Relaxed surfaces of TbReCo (P3m1)

Miller indices refer to the conventional cell with roughly a = 5.3 Å, c = 8.6 Å. A slab's termination, or an adsorbate's site, needn't be the most stable one. Unless it was free, the lattice is the bulk crystal's, which may come from another functional.

A (0001) slab (8 Co, 8 Re and 8 Tb atoms, net moment 1.1 μB), relaxed in r2SCAN with the first 11 atoms held:
24
Lattice="5.2813 0 0 -2.6406 4.5737 0 0 0 31.84" pbc="T T F"
Tb 0 3.049 12.128
Co 1.321 0.763 13.668
Co 3.96 0.763 13.668
Co 2.641 3.048 13.668
Tb 0 3.049 15.185
Co 0 0 15.637
Tb 2.641 1.525 16.203
Re 0 1.534 17.887
Re -1.312 3.807 17.887
Re 1.312 3.807 17.887
Tb 2.641 1.525 19.585
Tb 2.641 1.525 7.745
Re 0 1.525 9.37
Re -1.32 3.811 9.37
Re 1.32 3.811 9.37
Tb 2.641 1.525 11.053
Re 0 0 11.746
Re 0 0 20.256
Tb 0 3.049 20.661
Co 1.393 0.804 22.19
Co 3.889 0.804 22.19
Co 2.641 2.966 22.19
Co 0 0 23.842
Tb 0 3.049 23.853

A (0001) slab (16 Co, 16 Re and 16 Tb atoms, net moment 1.5 μB), relaxed in r2SCAN with the first 24 atoms held:
48
Lattice="5.2813 0 0 0 9.1474 0 0 0 32.406" pbc="T T F"
Re 0 0 12.274
Re 2.641 4.574 12.274
Tb 0 3.049 12.694
Tb 2.641 7.623 12.694
Co 1.321 0.763 14.234
Co 3.96 0.763 14.234
Co 2.641 3.048 14.234
Co 1.319 5.336 14.234
Co 3.962 5.336 14.234
Co 0 7.622 14.234
Tb 0 3.049 15.751
Tb 2.641 7.623 15.751
Co 0 0 16.203
Co 2.641 4.574 16.203
Tb 2.641 1.525 16.769
Tb 0 6.098 16.769
Re 0 1.534 18.453
Re 1.312 3.807 18.453
Re 3.969 3.807 18.453
Re 2.641 6.108 18.453
Re 1.329 8.38 18.453
Re 3.953 8.38 18.453
Tb 2.641 1.525 20.151
Tb 0 6.098 20.151
Co 0 9.144 8.147
Tb 2.641 1.546 8.255
Tb 0 6.067 8.277
Re 0 1.622 9.903
Re 1.326 3.83 9.937
Re 3.955 3.83 9.937
Re 2.641 6.069 9.948
Re 1.373 8.345 9.931
Re 3.908 8.345 9.931
Tb 2.641 1.531 11.615
Tb 0 6.095 11.628
Re 2.641 4.568 20.801
Re 0 0 20.866
Tb 0 3.063 21.217
Tb 2.641 7.618 21.193
Co 1.414 0.777 22.729
Co 3.867 0.777 22.729
Co 0 7.469 22.726
Co 2.641 2.969 22.77
Co 1.306 5.425 22.776
Co 3.976 5.425 22.776
Tb 2.641 7.604 24.317
Tb 0 3.078 24.352
Co 2.641 4.557 24.411

A (10-10) slab (24 Co, 24 Re and 24 Tb atoms), relaxed in r2SCAN with the first 24 atoms held:
72
Lattice="5.2813 0 0 0 17.026 0 0 0 27.5871" pbc="T T F"
Tb 2.641 4.616 12.273
Re 0 6.3 12.264
Tb 2.641 7.998 12.273
Tb 2.641 13.129 12.273
Re 0 14.813 12.264
Tb 2.641 16.511 12.273
Co 1.321 2.081 13.035
Co 3.96 2.081 13.035
Co 1.321 10.594 13.035
Co 3.96 10.594 13.035
Re 0 0.122 13.798
Co 0 4.05 13.798
Re 0 8.635 13.798
Co 0 12.563 13.798
Re 1.329 6.3 14.565
Re 3.953 6.3 14.565
Re 1.329 14.813 14.565
Re 3.953 14.813 14.565
Tb 2.641 0.541 15.322
Co 0 2.081 15.323
Tb 2.641 3.599 15.322
Tb 2.641 9.054 15.322
Co 0 10.594 15.323
Tb 2.641 12.112 15.322
Tb 0 8.253 7.531
Tb 0 16.766 7.531
Tb 0 4.612 7.652
Tb 0 13.125 7.652
Re 2.641 6.525 7.924
Re 2.641 15.038 7.924
Co 1.381 2.212 8.681
Co 3.9 2.212 8.681
Co 1.381 10.725 8.681
Co 3.9 10.725 8.681
Re 2.641 0.133 9.07
Re 2.641 8.646 9.07
Co 2.641 4.149 9.217
Co 2.641 12.662 9.217
Re 1.257 6.321 9.97
Re 4.024 6.321 9.97
Re 1.257 14.834 9.97
Re 4.024 14.834 9.97
Tb 0 0.523 10.737
Tb 0 9.036 10.737
Tb 0 3.615 10.799
Tb 0 12.128 10.799
Co 2.641 2.1 10.964
Co 2.641 10.613 10.964
Re 2.641 6.304 16.767
Re 2.641 14.817 16.767
Tb 0 4.624 16.858
Tb 0 8.017 16.872
Tb 0 13.137 16.858
Tb 0 16.53 16.872
Co 1.217 2.081 17.705
Co 4.064 2.081 17.705
Co 1.217 10.594 17.705
Co 4.064 10.594 17.705
Re 2.641 0.033 18.532
Co 2.641 4.165 18.452
Re 2.641 8.546 18.532
Co 2.641 12.678 18.452
Re 1.304 6.351 19.075
Re 3.977 6.351 19.075
Re 1.304 14.864 19.075
Re 3.977 14.864 19.075
Co 2.641 2.153 19.624
Co 2.641 10.666 19.624
Tb 0 3.857 20.033
Tb 0 12.37 20.033
Tb 0 0.366 20.136
Tb 0 8.879 20.136

A (10-12) slab (32 Co, 32 Re and 32 Tb atoms), relaxed in r2SCAN with the first 34 atoms held:
96
Lattice="5.2813 0 0 0 24.9917 0 0 0 27.5782" pbc="T T F"
Co 2.641 9.449 11.668
Co 2.641 21.945 11.668
Co 2.641 11.907 12.07
Co 2.641 24.403 12.07
Re 0 5.883 12.31
Re 0 18.378 12.31
Re 2.641 2.067 12.672
Re 2.641 14.563 12.672
Tb 0 10.483 12.778
Tb 0 22.979 12.778
Co 1.321 7.776 13.225
Co 3.96 7.776 13.225
Co 1.321 20.272 13.225
Co 3.96 20.272 13.225
Tb 2.641 5.052 13.656
Tb 2.641 17.548 13.656
Tb 0 3.217 13.922
Tb 0 15.713 13.922
Re 1.312 0.383 14.24
Re 3.969 0.383 14.24
Re 1.312 12.878 14.24
Re 3.969 12.878 14.24
Tb 2.641 10.061 14.562
Tb 2.641 22.556 14.562
Co 0 6.101 14.784
Co 0 18.597 14.784
Co 0 8.559 15.186
Co 0 21.055 15.186
Re 2.641 2.534 15.426
Re 2.641 15.03 15.426
Re 0 11.215 15.788
Re 0 23.711 15.788
Tb 2.641 7.135 15.894
Tb 2.641 19.631 15.894
Tb 0 9.904 7.594
Tb 0 22.399 7.594
Tb 2.641 4.38 8.235
Re 1.321 7.172 8.172
Re 3.96 7.172 8.172
Tb 2.641 16.876 8.235
Re 1.321 19.668 8.172
Re 3.96 19.668 8.172
Co 0 0.08 8.894
Co 0 12.576 8.894
Re 2.641 9.121 9.149
Re 2.641 21.617 9.149
Co 0 2.65 9.195
Co 0 15.146 9.195
Tb 2.641 1.141 9.524
Tb 2.641 13.636 9.524
Re 0 5.458 9.558
Re 0 17.953 9.558
Co 1.347 11.076 10.033
Co 3.934 11.076 10.033
Co 1.347 23.572 10.033
Co 3.934 23.572 10.033
Tb 0 8.436 10.564
Tb 0 20.932 10.564
Tb 2.641 6.546 10.853
Tb 2.641 19.042 10.853
Re 1.343 3.72 11.077
Re 3.939 3.72 11.077
Re 1.343 16.216 11.077
Re 3.939 16.216 11.077
Tb 0 0.915 11.485
Tb 0 13.411 11.485
Co 1.25 4.414 16.444
Co 4.032 4.414 16.444
Co 1.25 16.909 16.444
Co 4.032 16.909 16.444
Tb 0 1.714 16.757
Tb 0 14.209 16.757
Tb 2.641 12.297 16.998
Tb 2.641 24.793 16.998
Re 1.29 9.528 17.391
Re 3.992 9.528 17.391
Re 1.29 22.024 17.391
Re 3.992 22.024 17.391
Tb 0 6.741 17.877
Tb 0 19.237 17.877
Co 2.641 2.758 17.99
Co 2.641 15.254 17.99
Co 2.641 5.216 18.177
Co 2.641 17.712 18.177
Re 0 11.633 18.491
Re 0 24.129 18.491
Re 2.641 7.912 18.66
Re 2.641 20.408 18.66
Co 1.361 1.082 19.142
Co 3.92 1.082 19.142
Co 1.361 13.578 19.142
Co 3.92 13.578 19.142
Tb 0 3.655 19.329
Tb 0 16.151 19.329
Tb 2.641 10.807 19.926
Tb 2.641 23.303 19.926

A (10-11) slab (24 Co, 24 Re and 24 Tb atoms), relaxed in r2SCAN with the first 30 atoms held:
72
Lattice="5.2813 0 0 0 19.3277 0 0 0 27.1805" pbc="T T F"
Re 0 6.276 11.432
Tb 0 9.419 11.401
Re 2.641 15.94 11.432
Tb 2.641 19.083 11.401
Co 0 3.568 11.719
Co 2.641 13.232 11.719
Co 0 1.112 12.131
Co 2.641 10.775 12.131
Tb 2.641 7.767 12.245
Tb 0 17.431 12.245
Tb 2.641 2.449 12.848
Tb 0 12.112 12.848
Re 1.329 5.187 13.46
Re 3.953 5.187 13.46
Re 1.312 14.851 13.46
Re 3.969 14.851 13.46
Re 0 7.606 13.889
Re 2.641 17.27 13.889
Co 1.319 0.03 14.144
Co 3.962 0.03 14.144
Co 1.321 9.694 14.144
Co 3.96 9.694 14.144
Tb 0 2.623 14.673
Tb 2.641 12.287 14.673
Tb 2.641 7.255 15.43
Tb 0 16.919 15.43
Re 2.641 4.112 15.462
Re 0 13.775 15.462
Co 2.641 1.403 15.748
Co 0 11.067 15.748
Tb 2.641 0.203 8.112
Co 2.641 5.684 8.12
Tb 0 9.867 8.112
Co 0 15.347 8.12
Co 2.641 3.175 8.551
Co 0 12.838 8.551
Tb 0 4.48 8.699
Tb 2.641 14.144 8.699
Re 1.287 7.398 9.427
Re 3.994 7.398 9.427
Re 1.353 17.062 9.427
Re 3.928 17.062 9.427
Re 2.641 9.601 9.821
Re 0 19.265 9.821
Co 1.262 2.124 10.048
Co 4.02 2.124 10.048
Co 1.379 11.788 10.048
Co 3.902 11.788 10.048
Tb 2.641 4.824 10.684
Tb 0 14.488 10.684
Co 0 8.644 16.21
Co 2.641 18.308 16.21
Tb 0 5.542 16.272
Tb 2.641 15.206 16.272
Tb 0 0.277 16.976
Tb 2.641 9.941 16.976
Re 1.383 3.04 17.551
Re 3.899 3.04 17.551
Re 1.258 12.704 17.551
Re 4.023 12.704 17.551
Re 2.641 5.419 17.885
Re 0 15.083 17.885
Co 1.174 7.44 18.044
Co 4.108 7.44 18.044
Co 1.467 17.104 18.044
Co 3.814 17.104 18.044
Tb 2.641 0.464 18.981
Tb 0 10.128 18.981
Re 0 2.086 19.259
Re 2.641 11.75 19.259
Tb 0 5.111 19.532
Tb 2.641 14.774 19.532
